Relaxed structures from a DFT study of the N vacancy at the inversion domain boundary of the type IDB* on (10-10) in InN (P63mc)

They can include metastable forms and reference structures, such as a clean host or a free molecule. Learned potentials proposed many of the starting structures, and made any amorphous part.

A guest at one site (In144N143, charge +1), relaxed in r2SCAN:
287
Lattice="10.6427 0 0 0 11.4441 0 0 0 36.9844" pbc="T T T"
In 3.55 0.001 0.964
In 7.095 -0.001 0.959
In 10.64 0.001 0.964
N 0.012 3.553 0.993
N 3.535 3.553 0.993
N 7.095 3.559 0.973
In 3.556 5.727 0.96
In 7.095 5.731 0.96
In 10.634 5.727 0.96
N 0.005 9.274 0.972
N 3.542 9.274 0.972
N 7.095 9.275 0.969
N 1.773 0.705 2.008
N 5.321 0.69 1.991
N 8.868 0.69 1.991
In 1.773 2.86 2
In 5.326 2.855 1.983
In 8.863 2.855 1.983
N 1.774 6.387 2.004
N 5.321 6.416 1.993
N 8.869 6.416 1.993
In 1.774 8.576 1.985
In 5.322 8.588 1.986
In 8.868 8.588 1.986
In 5.321 0.005 4.037
In 8.868 0.006 4.037
N 5.304 3.553 4.036
N 8.886 3.553 4.036
In 1.773 5.737 4.044
In 5.329 5.728 4.035
In 8.861 5.728 4.035
N 1.773 9.255 4.038
N 5.316 9.277 4.04
N 8.873 9.277 4.04
In 1.773 11.417 4.041
In 0.022 2.868 5.038
In 3.525 2.868 5.038
N 0.013 0.712 5.05
N 3.534 0.711 5.05
N 7.095 0.694 5.057
In 7.095 2.856 5.059
N 0.006 6.391 5.058
N 3.541 6.391 5.058
N 7.095 6.416 5.06
In 3.55 8.576 5.057
In 7.095 8.587 5.057
In 10.64 8.576 5.057
In 0.002 0.014 7.122
In 3.545 0.014 7.122
In 7.095 0.009 7.121
N 0.013 3.567 7.072
N 3.534 3.567 7.072
N 7.095 3.573 7.091
In 0.001 5.735 7.134
In 3.546 5.735 7.135
In 7.095 5.738 7.124
N 0 9.291 7.093
N 3.547 9.291 7.093
N 7.095 9.289 7.1
N 1.773 0.687 8.107
N 5.319 0.691 8.098
N 8.871 0.691 8.098
In 1.773 2.889 8.108
In 5.321 2.894 8.094
In 8.869 2.894 8.094
N 1.774 6.414 8.11
N 5.319 6.411 8.106
N 8.87 6.411 8.106
In 1.773 8.624 8.11
In 5.321 8.622 8.109
In 8.869 8.622 8.109
N 5.317 2.887 10.246
N 8.872 2.887 10.246
In 1.773 0.674 10.279
In 5.32 0.678 10.271
In 8.87 0.678 10.271
N 1.773 2.883 10.256
In 1.773 6.402 10.282
In 5.321 6.399 10.278
In 8.869 6.399 10.278
N 1.773 8.608 10.261
N 5.321 8.605 10.26
N 8.869 8.605 10.26
N 3.549 0.001 11.266
N 7.095 0.003 11.261
N 10.641 0 11.266
In 0 3.558 11.259
In 3.547 3.558 11.259
In 7.095 3.557 11.25
N 0 5.722 11.268
N 3.547 5.722 11.268
N 7.095 5.721 11.265
In 3.548 9.28 11.262
In 7.095 9.281 11.259
In 10.641 9.28 11.262
In -0.001 0.701 13.325
In 3.548 0.701 13.325
In 7.095 0.701 13.322
N -0.001 2.868 13.306
N 3.548 2.868 13.306
N 7.095 2.869 13.3
In -0.001 6.423 13.327
In 3.548 6.423 13.327
In 7.095 6.423 13.324
N 0 8.59 13.31
N 3.547 8.59 13.31
N 7.095 8.591 13.307
N 1.773 0.005 14.333
N 5.322 0.005 14.333
N 8.868 0.005 14.333
In 1.773 3.555 14.337
In 5.322 3.555 14.335
In 8.867 3.555 14.335
N 1.773 5.726 14.335
N 5.322 5.726 14.334
N 8.868 5.726 14.334
In 1.773 9.277 14.339
In 5.322 9.277 14.338
In 8.868 9.277 14.338
In 1.773 0.694 16.389
In 5.321 0.694 16.389
In 8.868 0.694 16.389
N 1.773 2.864 16.381
N 5.322 2.865 16.379
N 8.868 2.865 16.379
In 1.773 6.416 16.39
In 5.321 6.416 16.39
In 8.868 6.416 16.39
N 1.773 8.586 16.383
N 5.321 8.586 16.382
N 8.868 8.586 16.382
N -0.001 0.003 17.407
N 3.548 0.003 17.407
N 7.095 0.003 17.407
In -0.001 3.554 17.41
In 3.548 3.554 17.41
In 7.095 3.554 17.41
N -0.001 5.724 17.407
N 3.548 5.724 17.407
N 7.095 5.724 17.408
In -0.001 9.276 17.411
In 3.547 9.276 17.411
In 7.095 9.276 17.411
In 0 0.692 19.459
In 3.547 0.692 19.459
In 7.095 0.692 19.46
N -0.001 2.863 19.455
N 3.547 2.863 19.455
N 7.095 2.863 19.455
In 0 6.414 19.46
In 3.547 6.414 19.46
In 7.095 6.414 19.46
N 0 8.585 19.456
N 3.547 8.585 19.456
N 7.095 8.585 19.456
N 1.773 0.003 20.481
N 5.321 0.003 20.481
N 8.869 0.003 20.481
In 1.773 3.554 20.481
In 5.321 3.554 20.481
In 8.869 3.554 20.481
N 1.773 5.724 20.481
N 5.321 5.725 20.481
N 8.869 5.724 20.481
In 1.773 9.276 20.481
In 5.321 9.276 20.481
In 8.869 9.276 20.481
In 1.773 0.693 22.532
In 5.321 0.693 22.532
In 8.869 0.693 22.532
N 1.773 2.864 22.53
N 5.321 2.864 22.53
N 8.869 2.864 22.53
In 1.773 6.414 22.532
In 5.321 6.414 22.532
In 8.869 6.414 22.532
N 1.773 8.586 22.53
N 5.321 8.586 22.53
N 8.869 8.586 22.53
In 0 3.56 23.546
In 3.547 3.56 23.546
In 7.095 3.56 23.546
In 0 9.282 23.546
In 3.547 9.282 23.546
In 7.095 9.282 23.546
N 0 0.005 23.555
N 3.547 0.005 23.555
N 7.095 0.005 23.555
N 0 5.727 23.555
N 3.547 5.727 23.555
N 7.095 5.727 23.555
In -0.001 0.694 25.609
In 3.547 0.694 25.609
In 7.095 0.694 25.609
N -0.001 2.859 25.599
N 3.548 2.859 25.599
N 7.095 2.859 25.599
In -0.001 6.416 25.609
In 3.547 6.416 25.61
In 7.095 6.416 25.61
N -0.001 8.581 25.599
N 3.547 8.581 25.599
N 7.095 8.581 25.599
N 1.773 0.02 26.604
N 5.321 0.02 26.604
N 8.868 0.02 26.604
In 1.773 3.535 26.596
In 5.321 3.535 26.597
In 8.868 3.535 26.597
N 1.773 5.742 26.604
N 5.321 5.742 26.605
N 8.868 5.742 26.605
In 1.773 9.258 26.595
In 5.321 9.258 26.596
In 8.868 9.258 26.596
In 1.773 0.041 28.76
In 5.321 0.041 28.761
In 8.868 0.041 28.761
N 1.773 3.556 28.763
N 5.322 3.556 28.764
N 8.868 3.556 28.764
In 1.773 5.763 28.76
In 5.321 5.763 28.761
In 8.868 5.763 28.761
N 1.773 9.278 28.761
N 5.321 9.278 28.761
N 8.868 9.279 28.761
In -0.001 2.88 29.748
In 3.547 2.88 29.748
In 0 8.603 29.745
In 3.547 8.603 29.745
In 7.095 8.603 29.747
N 0 0.715 29.768
N 3.547 0.715 29.768
N 7.095 0.716 29.77
In 7.095 2.881 29.751
N 0 6.437 29.767
N 3.547 6.437 29.767
N 7.095 6.437 29.769
In 0 0.009 31.81
In 3.547 0.009 31.81
In 7.095 0.01 31.812
N 0 3.564 31.814
N 3.547 3.564 31.814
N 7.095 3.564 31.819
In 0 5.732 31.809
In 3.547 5.732 31.809
In 7.095 5.732 31.811
N 0 9.286 31.81
N 3.547 9.286 31.81
N 7.095 9.287 31.812
N 1.773 0.703 32.836
N 5.32 0.704 32.837
N 8.87 0.704 32.837
In 1.773 2.874 32.825
In 5.319 2.874 32.829
In 8.87 2.874 32.829
N 1.773 6.425 32.835
N 5.32 6.425 32.836
N 8.869 6.425 32.836
In 1.773 8.596 32.821
In 5.321 8.597 32.823
In 8.869 8.597 32.823
In 1.773 0.005 34.874
In 5.321 0.007 34.876
In 8.869 0.007 34.876
N 1.773 3.56 34.889
N 5.316 3.56 34.895
N 8.874 3.56 34.895
In 1.773 5.731 34.874
In 5.32 5.731 34.875
In 8.869 5.731 34.875
N 1.773 9.28 34.882
N 5.32 9.282 34.884
N 8.87 9.282 34.884
N 0.002 0.696 35.912
N 3.545 0.696 35.912
N 7.095 0.697 35.907
In 0.005 2.863 35.9
In 3.542 2.863 35.9
In 7.095 2.866 35.899
N 0.002 6.418 35.91
N 3.545 6.418 35.91
N 7.095 6.419 35.905
In 0 8.59 35.895
In 3.547 8.59 35.895
In 7.095 8.59 35.895

A guest at one site (In144N143, charge +1), relaxed in r2SCAN:
287
Lattice="10.6427 0 0 0 11.4441 0 0 0 36.9844" pbc="T T T"
In 0.015 0.006 0.977
In 3.533 0.006 0.976
N 0.008 3.526 0.971
N 3.539 3.526 0.971
N 7.095 3.552 0.967
In 3.549 5.715 0.964
In 7.095 5.726 0.963
In 10.641 5.715 0.964
N 0.013 9.292 0.975
N 3.535 9.291 0.975
N 7.095 9.273 0.968
In 7.095 11.439 0.96
N 5.306 0.689 1.99
N 8.884 0.689 1.99
In 1.773 2.86 1.986
In 5.329 2.864 1.994
In 8.861 2.864 1.994
N 1.774 6.393 1.989
N 5.316 6.412 1.986
N 8.874 6.412 1.986
In 1.774 8.554 1.987
In 5.322 8.583 1.991
In 8.869 8.584 1.991
In 1.774 0.005 4.026
N 1.774 3.528 4.022
N 5.321 3.557 4.034
N 8.869 3.557 4.034
In 1.774 5.717 4.042
In 5.322 5.729 4.043
In 8.868 5.73 4.043
N 1.774 9.292 4.018
N 5.322 9.274 4.035
N 8.868 9.274 4.035
In 5.327 11.44 4.045
In 8.863 11.44 4.045
N 0.012 0.693 5.033
N 3.536 0.693 5.033
N 7.095 0.699 5.053
In 3.556 2.864 5.06
In 7.095 2.868 5.061
In 10.634 2.864 5.06
N 0.006 6.415 5.054
N 3.542 6.415 5.054
N 7.095 6.415 5.058
In 3.55 8.583 5.056
In 7.095 8.58 5.061
In 10.641 8.583 5.056
In 0.005 0.01 7.12
In 3.542 0.01 7.12
In 7.095 0.014 7.122
N 0.002 3.571 7.094
N 3.545 3.571 7.094
N 7.095 3.572 7.099
In 0 5.738 7.124
In 3.547 5.738 7.124
In 7.095 5.737 7.125
N 0.002 9.292 7.093
N 3.545 9.292 7.093
N 7.095 9.294 7.099
N 1.774 0.694 8.099
N 5.316 0.694 8.093
N 8.874 0.694 8.093
In 1.774 2.902 8.109
In 5.321 2.902 8.108
In 8.869 2.902 8.108
N 1.774 6.411 8.107
N 5.32 6.414 8.105
N 8.87 6.414 8.105
In 1.774 8.617 8.109
In 5.321 8.621 8.108
In 8.869 8.621 8.108
In 1.774 0.674 10.273
In 5.319 0.673 10.269
In 8.871 0.673 10.269
N 1.774 2.88 10.26
N 5.321 2.879 10.259
N 8.869 2.879 10.259
In 1.774 6.396 10.277
In 5.321 6.397 10.275
In 8.869 6.397 10.275
N 1.774 8.603 10.261
N 5.321 8.604 10.26
N 8.87 8.604 10.26
In 0 3.555 11.26
In 3.548 3.555 11.26
In 7.095 3.554 11.258
N -0.001 5.719 11.268
N 3.548 5.719 11.268
N 7.095 5.719 11.266
In 0 9.277 11.261
In 3.547 9.277 11.261
In 7.095 9.278 11.258
N 0 11.442 11.264
N 3.547 11.442 11.264
N 7.095 11.443 11.259
In 0 0.699 13.322
In 3.548 0.699 13.322
In 7.095 0.699 13.32
N 0 2.867 13.309
N 3.548 2.867 13.309
N 7.095 2.867 13.308
In 0 6.421 13.325
In 3.548 6.421 13.325
In 7.095 6.422 13.323
N 0 8.589 13.31
N 3.548 8.589 13.31
N 7.095 8.589 13.308
N 1.774 0.004 14.333
N 5.322 0.004 14.332
N 8.868 0.004 14.332
In 1.774 3.554 14.337
In 5.322 3.554 14.337
In 8.869 3.554 14.337
N 1.774 5.725 14.335
N 5.322 5.726 14.334
N 8.868 5.726 14.334
In 1.774 9.276 14.338
In 5.322 9.276 14.337
In 8.869 9.276 14.337
In 1.774 0.695 16.387
In 5.322 0.694 16.387
In 8.869 0.695 16.387
N 1.774 2.865 16.383
N 5.322 2.865 16.382
N 8.869 2.865 16.382
In 1.774 6.417 16.389
In 5.322 6.417 16.388
In 8.869 6.417 16.388
N 1.774 8.587 16.383
N 5.322 8.587 16.383
N 8.869 8.587 16.383
N 0 0.004 17.407
N 3.548 0.004 17.407
N 7.095 0.004 17.407
In 0 3.555 17.409
In 3.548 3.555 17.409
In 7.095 3.555 17.409
N 0 5.726 17.408
N 3.548 5.726 17.408
N 7.095 5.726 17.408
In 0 9.277 17.41
In 3.548 9.277 17.41
In 7.095 9.277 17.41
In 0 0.694 19.458
In 3.548 0.694 19.458
In 7.095 0.694 19.458
N 0 2.865 19.456
N 3.548 2.865 19.456
N 7.095 2.865 19.456
In 0 6.417 19.458
In 3.548 6.416 19.458
In 7.095 6.417 19.458
N 0 8.587 19.457
N 3.548 8.587 19.457
N 7.095 8.587 19.457
N 1.774 0.005 20.482
N 5.322 0.005 20.481
N 8.869 0.005 20.481
In 1.774 3.557 20.48
In 5.322 3.557 20.479
In 8.869 3.557 20.479
N 1.774 5.727 20.481
N 5.322 5.727 20.481
N 8.869 5.727 20.481
In 1.774 9.279 20.48
In 5.322 9.279 20.48
In 8.869 9.279 20.48
In 1.774 0.695 22.531
In 5.322 0.695 22.531
In 8.869 0.695 22.531
N 1.774 2.867 22.53
N 5.322 2.867 22.53
N 8.869 2.867 22.53
In 1.774 6.418 22.531
In 5.322 6.418 22.53
In 8.869 6.418 22.53
N 1.774 8.589 22.531
N 5.322 8.589 22.53
N 8.869 8.589 22.53
In 0 3.563 23.544
In 3.548 3.563 23.544
In 7.096 3.563 23.544
In 0 9.285 23.545
In 3.548 9.285 23.545
In 7.096 9.285 23.545
N 0 0.008 23.556
N 3.548 0.008 23.556
N 7.096 0.008 23.556
N 0 5.73 23.555
N 3.548 5.73 23.555
N 7.096 5.73 23.555
In 0 0.697 25.609
In 3.548 0.697 25.609
In 7.096 0.697 25.608
N 0 2.862 25.598
N 3.548 2.862 25.598
N 7.096 2.862 25.598
In 0 6.419 25.607
In 3.548 6.419 25.607
In 7.096 6.419 25.607
N 0 8.584 25.599
N 3.548 8.584 25.599
N 7.096 8.584 25.599
N 1.774 0.024 26.605
N 5.322 0.024 26.607
N 8.869 0.024 26.607
In 1.774 3.538 26.592
In 5.322 3.539 26.593
In 8.869 3.539 26.593
N 1.774 5.745 26.603
N 5.322 5.745 26.604
N 8.869 5.745 26.604
In 1.774 9.261 26.594
In 5.322 9.261 26.595
In 8.869 9.261 26.595
In 1.774 0.042 28.76
In 5.323 0.042 28.762
In 8.868 0.042 28.762
N 1.774 3.557 28.76
N 5.323 3.557 28.761
N 8.869 3.557 28.761
In 1.774 5.765 28.758
In 5.322 5.765 28.759
In 8.869 5.765 28.759
N 1.774 9.28 28.762
N 5.323 9.28 28.763
N 8.869 9.28 28.763
In 0 2.881 29.742
In 3.548 2.881 29.742
In 7.096 2.881 29.745
In 0 8.603 29.744
In 3.548 8.603 29.744
In 7.096 8.604 29.747
N 0 0.716 29.771
N 3.548 0.716 29.771
N 7.096 0.715 29.777
N 0 6.438 29.767
N 3.548 6.438 29.767
N 7.096 6.438 29.769
In 0 0.008 31.81
In 3.548 0.008 31.81
In 7.096 0.009 31.818
N -0.001 3.563 31.809
N 3.549 3.563 31.809
N 7.096 3.562 31.813
In 0 5.73 31.806
In 3.549 5.73 31.806
In 7.096 5.731 31.809
N 0 9.285 31.811
N 3.548 9.285 31.811
N 7.096 9.286 31.815
N 1.774 0.702 32.84
N 5.317 0.701 32.848
N 8.874 0.701 32.848
In 1.774 2.874 32.817
In 5.321 2.873 32.822
In 8.87 2.873 32.822
N 1.774 6.422 32.834
N 5.321 6.423 32.835
N 8.87 6.423 32.835
In 1.774 8.592 32.819
In 5.321 8.594 32.824
In 8.87 8.594 32.824
In 5.322 0.001 34.884
In 8.869 0.002 34.884
N 1.774 3.558 34.879
N 5.32 3.556 34.884
N 8.871 3.556 34.884
In 1.774 5.73 34.873
In 5.322 5.728 34.874
In 8.869 5.728 34.874
N 1.774 9.275 34.881
N 5.319 9.278 34.888
N 8.872 9.278 34.888
In 1.774 11.441 34.871
N 0.013 0.692 35.929
N 3.535 0.692 35.929
N 7.095 0.696 35.911
In 0.002 2.866 35.887
In 3.546 2.866 35.887
In 7.095 2.867 35.896
N 0.001 6.415 35.911
N 3.547 6.414 35.911
N 7.095 6.414 35.904
In 0.003 8.586 35.897
In 3.545 8.586 35.897
In 7.095 8.582 35.897

A guest at one site (In144N143, charge +1), relaxed in r2SCAN:
287
Lattice="10.6427 0 0 0 11.4441 0 0 0 36.9844" pbc="T T T"
In 3.549 0.002 0.962
In 7.095 0.002 0.962
N 3.533 3.551 0.964
N 7.112 3.551 0.964
In 0.001 5.726 0.967
In 3.556 5.726 0.959
In 7.088 5.726 0.959
N 0.001 9.255 0.965
N 3.543 9.274 0.968
N 7.101 9.274 0.968
In 0.001 11.416 0.966
N 1.762 0.709 1.979
N 5.322 0.691 1.986
N 8.882 0.709 1.979
In 1.759 2.867 1.976
In 5.322 2.857 1.994
In 8.886 2.867 1.976
N 1.767 6.388 1.984
N 5.322 6.414 1.987
N 8.877 6.388 1.984
In 1.776 8.577 1.99
In 5.322 8.588 1.991
In 8.868 8.577 1.99
In 1.772 0.007 4.044
In 5.322 0.002 4.043
In 8.872 0.007 4.043
N 1.761 3.556 4.008
N 5.322 3.56 4.027
N 8.883 3.556 4.008
In 5.322 5.732 4.044
N 1.774 9.278 4.027
N 5.322 9.277 4.034
N 8.87 9.278 4.027
In 1.772 5.73 4.053
In 8.871 5.73 4.053
In 3.548 2.862 5.048
In 7.095 2.862 5.048
N 0 0.694 5.057
N 3.546 0.697 5.051
N 7.098 0.697 5.051
In 0 2.857 5.061
N 0.001 6.421 5.059
N 3.546 6.419 5.054
N 7.098 6.419 5.054
In 0 8.59 5.06
In 3.548 8.588 5.059
In 7.096 8.588 5.059
In 0 0.014 7.127
In 3.547 0.017 7.121
In 7.096 0.017 7.121
N 0 3.575 7.092
N 3.543 3.573 7.084
N 7.1 3.573 7.084
In 0 5.741 7.129
In 3.547 5.739 7.124
In 7.096 5.739 7.124
N 0 9.294 7.099
N 3.547 9.296 7.098
N 7.096 9.296 7.098
N 1.774 0.694 8.104
N 5.321 0.696 8.099
N 8.869 0.694 8.104
In 1.774 2.9 8.106
In 5.321 2.902 8.097
In 8.869 2.9 8.106
N 1.775 6.415 8.107
N 5.321 6.415 8.104
N 8.868 6.415 8.107
In 1.774 8.623 8.11
In 5.321 8.623 8.108
In 8.868 8.623 8.11
In 1.774 0.677 10.274
In 5.321 0.679 10.27
In 8.868 0.677 10.274
N 1.773 2.884 10.259
N 5.321 2.887 10.252
N 8.868 2.884 10.259
In 1.774 6.399 10.277
In 5.321 6.399 10.275
In 8.868 6.399 10.277
N 1.773 8.605 10.263
N 5.321 8.605 10.261
N 8.868 8.605 10.263
N 0 0 11.267
N 3.549 0.001 11.265
N 7.093 0.001 11.265
In 0 3.557 11.259
In 3.548 3.557 11.257
In 7.094 3.557 11.257
N 0 5.722 11.268
N 3.548 5.722 11.268
N 7.094 5.722 11.268
In 0 9.279 11.261
In 3.548 9.28 11.26
In 7.094 9.28 11.26
In -0.001 0.7 13.324
In 3.547 0.7 13.323
In 7.094 0.7 13.323
N -0.001 2.868 13.309
N 3.547 2.868 13.308
N 7.094 2.868 13.308
In -0.001 6.422 13.325
In 3.547 6.423 13.324
In 7.094 6.423 13.324
N -0.001 8.59 13.311
N 3.547 8.59 13.31
N 7.094 8.59 13.31
N 1.773 0.004 14.334
N 5.321 0.004 14.335
N 8.868 0.004 14.334
In 1.773 3.555 14.336
In 5.321 3.555 14.336
In 8.868 3.555 14.336
N 1.773 5.726 14.335
N 5.321 5.726 14.336
N 8.868 5.726 14.335
In 1.773 9.277 14.337
In 5.321 9.277 14.338
In 8.868 9.277 14.337
In 1.773 0.694 16.388
In 5.32 0.694 16.388
In 8.868 0.694 16.388
N 1.773 2.864 16.383
N 5.32 2.864 16.383
N 8.868 2.864 16.383
In 1.773 6.416 16.389
In 5.32 6.416 16.389
In 8.868 6.416 16.389
N 1.773 8.586 16.384
N 5.32 8.586 16.384
N 8.868 8.586 16.384
N -0.001 0.002 17.408
N 3.547 0.002 17.408
N 7.094 0.002 17.408
In -0.001 3.554 17.409
In 3.547 3.554 17.409
In 7.094 3.554 17.409
N -0.001 5.724 17.409
N 3.547 5.724 17.409
N 7.094 5.724 17.409
In -0.001 9.276 17.41
In 3.547 9.276 17.41
In 7.094 9.276 17.41
In -0.001 0.693 19.458
In 3.547 0.693 19.458
In 7.094 0.693 19.458
N -0.001 2.863 19.457
N 3.547 2.863 19.458
N 7.094 2.863 19.458
In -0.001 6.414 19.459
In 3.547 6.415 19.459
In 7.094 6.415 19.459
N -0.001 8.585 19.458
N 3.547 8.585 19.458
N 7.094 8.585 19.458
N 1.773 0.003 20.482
N 5.32 0.003 20.482
N 8.868 0.003 20.482
In 1.773 3.554 20.48
In 5.32 3.555 20.48
In 8.868 3.554 20.48
N 1.773 5.725 20.483
N 5.32 5.725 20.483
N 8.868 5.725 20.483
In 1.773 9.277 20.479
In 5.32 9.277 20.48
In 8.868 9.277 20.479
In 1.773 0.693 22.53
In 5.32 0.693 22.53
In 8.868 0.693 22.53
N 1.773 2.865 22.532
N 5.321 2.865 22.532
N 8.868 2.865 22.532
In 1.773 6.415 22.531
In 5.32 6.415 22.531
In 8.868 6.415 22.531
N 1.773 8.587 22.531
N 5.321 8.587 22.531
N 8.868 8.587 22.531
In -0.001 3.561 23.545
In 3.547 3.561 23.545
In 7.094 3.561 23.545
In -0.001 9.283 23.544
In 3.547 9.283 23.544
In 7.094 9.283 23.544
N -0.001 0.006 23.555
N 3.547 0.006 23.556
N 7.094 0.006 23.556
N -0.001 5.728 23.556
N 3.547 5.728 23.556
N 7.094 5.728 23.556
In -0.001 0.696 25.607
In 3.547 0.696 25.607
In 7.094 0.696 25.608
N 0 2.86 25.6
N 3.548 2.861 25.601
N 7.094 2.861 25.601
In -0.001 6.417 25.607
In 3.548 6.417 25.608
In 7.094 6.417 25.608
N 0 8.582 25.599
N 3.548 8.582 25.599
N 7.094 8.582 25.599
N 1.773 0.022 26.604
N 5.321 0.023 26.606
N 8.868 0.022 26.604
In 1.773 3.537 26.595
In 5.321 3.536 26.598
In 8.868 3.537 26.595
N 1.773 5.743 26.604
N 5.321 5.743 26.606
N 8.868 5.743 26.604
In 1.773 9.259 26.592
In 5.321 9.26 26.594
In 8.868 9.26 26.592
In 1.774 0.042 28.758
In 5.321 0.043 28.76
In 8.869 0.042 28.758
N 1.774 3.557 28.764
N 5.321 3.558 28.769
N 8.869 3.557 28.764
In 1.774 5.764 28.758
In 5.321 5.765 28.76
In 8.869 5.764 28.758
N 1.774 9.279 28.76
N 5.321 9.28 28.762
N 8.869 9.279 28.76
In 0 2.88 29.745
In 3.546 2.88 29.749
In 7.097 2.88 29.749
In 0 8.602 29.741
In 3.547 8.603 29.743
In 7.096 8.603 29.743
N 0 0.715 29.769
N 3.547 0.716 29.77
N 7.096 0.716 29.77
N 0 6.437 29.768
N 3.547 6.437 29.769
N 7.096 6.437 29.769
In 0 0.004 31.807
In 3.547 0.007 31.809
In 7.096 0.007 31.809
N 0 3.563 31.816
N 3.543 3.562 31.822
N 7.101 3.562 31.822
In 0 5.73 31.806
In 3.547 5.731 31.808
In 7.096 5.731 31.808
N 0 9.282 31.809
N 3.547 9.284 31.811
N 7.097 9.284 31.811
N 1.772 0.699 32.839
N 5.322 0.7 32.834
N 8.872 0.699 32.839
In 1.769 2.867 32.826
In 5.322 2.87 32.824
In 8.875 2.867 32.826
N 1.772 6.421 32.837
N 5.322 6.422 32.832
N 8.871 6.421 32.837
In 1.774 8.594 32.821
In 5.322 8.593 32.82
In 8.87 8.594 32.821
In 1.777 0.003 34.877
In 5.322 0 34.871
In 8.867 0.003 34.877
N 1.762 3.554 34.906
N 5.322 3.559 34.885
N 8.882 3.554 34.906
In 1.783 5.728 34.872
In 5.322 5.731 34.871
In 8.861 5.728 34.872
N 1.769 9.275 34.884
N 5.322 9.275 34.88
N 8.875 9.276 34.884
N 0.001 0.708 35.92
N 3.549 0.69 35.903
N 7.095 0.69 35.903
In 0.001 2.865 35.918
In 3.554 2.856 35.895
In 7.09 2.856 35.895
N 0.001 6.389 35.915
N 3.548 6.417 35.904
N 7.096 6.417 35.904
In 0.001 8.577 35.897
In 3.549 8.589 35.898
In 7.095 8.589 35.898
